Relaxed crystal structures

CaMg4Au (Pmma), relaxed in r2SCAN:
{"group": "Pmma", "cell": {"a": 8.808, "b": 4.279, "c": 7.627}, "sites": [["Ca", "2e", 0.25, 0, 0.402], ["Mg", "2a", 0, 0, 0], ["Mg", "2f", 0.25, 0.5, 0.0475], ["Mg", "4j", 0.0635, 0.5, 0.6984], ["Au", "2e", 0.25, 0, 0.7986]]}

BaMg4Au (Pmma), relaxed in r2SCAN:
{"group": "Pmma", "cell": {"a": 8.943, "b": 4.418, "c": 8.23}, "sites": [["Ba", "2e", 0.25, 0, 0.4085], ["Mg", "2a", 0, 0, 0], ["Mg", "2f", 0.25, 0.5, 0.0445], ["Mg", "4j", 0.0689, 0.5, 0.7274], ["Au", "2e", 0.25, 0, 0.819]]}

KAuTl4 (Pmma), relaxed in r2SCAN:
{"group": "Pmma", "cell": {"a": 8.782, "b": 4.69, "c": 8.772}, "sites": [["K", "2e", 0.25, 0, 0.394], ["Au", "2e", 0.25, 0, 0.7769], ["Tl", "2a", 0, 0, 0], ["Tl", "2f", 0.25, 0.5, 0.0661], ["Tl", "4j", 0.0585, 0.5, 0.6944]]}

SrMg4Au (Pmma), relaxed in r2SCAN:
{"group": "Pmma", "cell": {"a": 8.846, "b": 4.375, "c": 7.882}, "sites": [["Sr", "2e", 0.25, 0, 0.4027], ["Mg", "2a", 0, 0, 0], ["Mg", "2f", 0.25, 0.5, 0.0428], ["Mg", "4j", 0.0663, 0.5, 0.7089], ["Au", "2e", 0.25, 0, 0.8067]]}

RbAuTl4 (Pmma), relaxed in r2SCAN:
{"group": "Pmma", "cell": {"a": 8.913, "b": 4.686, "c": 9.039}, "sites": [["Rb", "2e", 0.25, 0, 0.4008], ["Au", "2e", 0.25, 0, 0.7918], ["Tl", "2a", 0, 0, 0], ["Tl", "2f", 0.25, 0.5, 0.0672], ["Tl", "4j", 0.062, 0.5, 0.7069]]}
